Relaxed surfaces of TeFe2O6 (P42/mnm)

Miller indices refer to the conventional cell with roughly a = 4.6 Å, c = 9.1 Å. A slab's termination, or an adsorbate's site, needn't be the most stable one. Unless it was free, the lattice is the bulk crystal's, which may come from another functional.

A (110) slab (12 Fe, 36 O and 6 Te atoms), relaxed in r2SCAN:
54
Lattice="6.525 0 0 0 9.0932 0 0 0 23.4418" pbc="T T F"
O 0 0 7.199
O 0 3.094 7.188
O 0 5.999 7.188
Fe 0 1.468 8.232
Fe 0 7.625 8.232
O 2.048 1.452 8.292
O 4.477 1.452 8.292
O 2.015 4.547 8.312
O 4.51 4.547 8.312
O 2.048 7.641 8.292
O 4.477 7.641 8.292
Te 0 4.547 8.385
Te 3.263 0 8.561
Fe 3.263 3.07 8.558
Fe 3.263 6.023 8.558
O 0 3.128 9.724
O 0 5.966 9.724
O 0 0 9.808
O 3.263 0 10.414
O 3.263 3.071 10.455
O 3.263 6.022 10.455
Te 0 0 11.721
O 1.29 1.483 11.721
Fe 3.263 1.527 11.721
O 5.235 1.483 11.721
Fe 0 3.03 11.721
O 1.375 4.547 11.721
Te 3.263 4.547 11.721
O 5.15 4.547 11.721
Fe 0 6.064 11.721
O 1.29 7.611 11.721
Fe 3.263 7.566 11.721
O 5.235 7.611 11.721
O 3.263 0 13.028
O 3.263 3.071 12.987
O 3.263 6.022 12.987
O 0 0 13.634
O 0 3.128 13.718
O 0 5.966 13.718
Te 3.263 0 14.88
Fe 3.263 3.07 14.884
Fe 3.263 6.023 14.884
Te 0 4.547 15.057
O 2.015 4.547 15.13
O 4.51 4.547 15.13
Fe 0 1.468 15.209
O 2.048 1.452 15.15
O 4.477 1.452 15.15
Fe 0 7.625 15.209
O 2.048 7.641 15.15
O 4.477 7.641 15.15
O 0 0 16.242
O 0 3.094 16.254
O 0 5.999 16.253

A (110) slab with H added as an adsorbate (12 Fe, 1 H, 36 O and 6 Te atoms, net moment 1 μB), relaxed in r2SCAN with the first 33 atoms held:
55
Lattice="6.525 0 0 0 9.0932 0 0 0 23.4418" pbc="T T F"
O 0 0 5.949
O 0 3.094 5.938
O 0 5.999 5.938
Fe 0 1.468 6.982
O 2.048 1.452 7.042
O 4.477 1.452 7.042
Fe 0 7.625 6.982
O 2.048 7.641 7.042
O 4.477 7.641 7.042
Te 0 4.547 7.135
O 2.015 4.547 7.062
O 4.51 4.547 7.062
Te 3.263 0 7.311
Fe 3.263 3.07 7.308
Fe 3.263 6.023 7.308
O 0 3.128 8.474
O 0 5.966 8.474
O 0 0 8.558
O 3.263 0 9.164
O 3.263 3.071 9.205
O 3.263 6.022 9.205
Te 0 0 10.471
O 1.29 1.483 10.471
Fe 3.263 1.527 10.471
O 5.235 1.483 10.471
Fe 0 3.03 10.471
O 1.375 4.547 10.471
Te 3.263 4.547 10.471
O 5.15 4.547 10.471
Fe 0 6.064 10.471
O 1.29 7.611 10.471
Fe 3.263 7.566 10.471
O 5.235 7.611 10.471
O 3.26 3.077 11.698
O 3.26 6.018 11.7
O 3.262 9.09 11.876
O 0.003 0.015 12.404
O 0.008 3.148 12.452
O 0.009 5.93 12.472
Fe 3.267 3.021 13.645
Fe 3.264 6.022 13.595
Fe 0.011 1.621 13.772
O 2.027 1.736 13.783
O 4.511 1.744 13.752
Te 0.003 4.522 13.828
Fe 0.009 7.501 13.794
O 2.002 7.481 13.8
O 4.539 7.47 13.767
Te 3.282 9.036 13.786
O 2.041 4.479 13.859
O 4.493 4.481 13.856
O 6.492 0.04 14.943
O 0.003 3.092 15.032
O 0.005 5.973 15.008
H 0.152 0.063 15.885

A (110) slab (12 Fe, 36 O and 6 Te atoms), relaxed in r2SCAN with the first 33 atoms held:
54
Lattice="6.525 0 0 0 9.0932 0 0 0 23.4418" pbc="T T F"
O 0 0 5.949
O 0 3.094 5.938
O 0 5.999 5.938
Fe 0 1.468 6.982
O 2.048 1.452 7.042
O 4.477 1.452 7.042
Fe 0 7.625 6.982
O 2.048 7.641 7.042
O 4.477 7.641 7.042
Te 0 4.547 7.135
O 2.015 4.547 7.062
O 4.51 4.547 7.062
Te 3.263 0 7.311
Fe 3.263 3.07 7.308
Fe 3.263 6.023 7.308
O 0 3.128 8.474
O 0 5.966 8.474
O 0 0 8.558
O 3.263 0 9.164
O 3.263 3.071 9.205
O 3.263 6.022 9.205
Te 0 0 10.471
O 1.29 1.483 10.471
Fe 3.263 1.527 10.471
O 5.235 1.483 10.471
Fe 0 3.03 10.471
O 1.375 4.547 10.471
Te 3.263 4.547 10.471
O 5.15 4.547 10.471
Fe 0 6.064 10.471
O 1.29 7.611 10.471
Fe 3.263 7.566 10.471
O 5.235 7.611 10.471
O 3.263 3.079 11.688
O 3.263 6.016 11.703
O 3.263 9.078 11.876
O 0 0.037 12.398
O 0 3.068 12.489
O 0 5.91 12.477
Fe 3.262 3.019 13.636
Fe 3.263 6.033 13.606
Fe 0 1.567 13.731
O 2.034 1.727 13.721
O 4.491 1.726 13.722
Te 0 4.517 13.828
O 1.982 7.48 13.8
O 4.543 7.48 13.8
Te 3.263 9.057 13.798
O 2.032 4.472 13.859
O 4.493 4.472 13.859
Fe 0 7.574 13.897
O 0 0.224 14.789
O 0 2.999 14.975
O 0 5.956 15.022

A (110) slab (12 Fe, 36 O and 6 Te atoms), relaxed in HSE06+D4 with the first 33 atoms held:
54
Lattice="6.525 0 0 0 9.0932 0 0 0 23.4418" pbc="T T F"
O 0 0 5.949
O 0 3.094 5.938
O 0 5.999 5.938
Fe 0 1.468 6.982
O 2.048 1.452 7.042
O 4.477 1.452 7.042
Fe 0 7.625 6.982
O 2.048 7.641 7.042
O 4.477 7.641 7.042
Te 0 4.547 7.135
O 2.015 4.547 7.062
O 4.51 4.547 7.062
Te 3.263 0 7.311
Fe 3.263 3.07 7.308
Fe 3.263 6.023 7.308
O 0 3.128 8.474
O 0 5.966 8.474
O 0 0 8.558
O 3.263 0 9.164
O 3.263 3.071 9.205
O 3.263 6.022 9.205
Te 0 0 10.471
O 1.29 1.483 10.471
Fe 3.263 1.527 10.471
O 5.235 1.483 10.471
Fe 0 3.03 10.471
O 1.375 4.547 10.471
Te 3.263 4.547 10.471
O 5.15 4.547 10.471
Fe 0 6.064 10.471
O 1.29 7.611 10.471
Fe 3.263 7.566 10.471
O 5.235 7.611 10.471
O 3.263 3.091 11.672
O 3.263 6.006 11.691
O 3.262 9.076 11.851
O 0 0.035 12.379
O 0 3.082 12.476
O 0 5.91 12.466
Fe 3.262 3.006 13.617
Fe 3.262 6.013 13.584
Fe 0 1.575 13.709
O 2.043 1.736 13.69
O 4.482 1.736 13.69
Te 0 4.519 13.801
O 2.027 4.475 13.823
O 4.498 4.475 13.823
O 1.997 7.496 13.766
O 4.528 7.496 13.766
Fe 0 7.56 13.834
Te 3.263 9.041 13.756
O 0 0.258 14.76
O 0 3.021 14.942
O 0 5.961 14.976

A (110) slab with H added as an adsorbate (12 Fe, 1 H, 36 O and 6 Te atoms, net moment 1 μB), relaxed in HSE06+D4 with the first 33 atoms held:
55
Lattice="6.525 0 0 0 9.0932 0 0 0 23.4418" pbc="T T F"
O 0 0 5.949
O 0 3.094 5.938
O 0 5.999 5.938
Fe 0 1.468 6.982
O 2.048 1.452 7.042
O 4.477 1.452 7.042
Fe 0 7.625 6.982
O 2.048 7.641 7.042
O 4.477 7.641 7.042
Te 0 4.547 7.135
O 2.015 4.547 7.062
O 4.51 4.547 7.062
Te 3.263 0 7.311
Fe 3.263 3.07 7.308
Fe 3.263 6.023 7.308
O 0 3.128 8.474
O 0 5.966 8.474
O 0 0 8.558
O 3.263 0 9.164
O 3.263 3.071 9.205
O 3.263 6.022 9.205
Te 0 0 10.471
O 1.29 1.483 10.471
Fe 3.263 1.527 10.471
O 5.235 1.483 10.471
Fe 0 3.03 10.471
O 1.375 4.547 10.471
Te 3.263 4.547 10.471
O 5.15 4.547 10.471
Fe 0 6.064 10.471
O 1.29 7.611 10.471
Fe 3.263 7.566 10.471
O 5.235 7.611 10.471
O 3.262 3.089 11.681
O 3.262 6.007 11.687
O 3.262 9.088 11.853
O 0.002 0.016 12.383
O 0.003 3.16 12.445
O 0.003 5.926 12.464
Fe 3.264 3.011 13.627
Fe 3.264 6.002 13.576
Fe 0.003 1.632 13.745
O 2.034 1.751 13.742
O 4.495 1.751 13.733
O 4.522 7.485 13.747
Te 3.268 9.019 13.749
Te 0.002 4.526 13.805
O 2.034 4.48 13.828
O 4.495 4.48 13.827
Fe 0.004 7.501 13.76
O 2.009 7.486 13.757
O 6.518 0.043 14.902
O 0.001 3.105 14.999
O 0.002 5.973 14.972
H 0.041 0.066 15.857
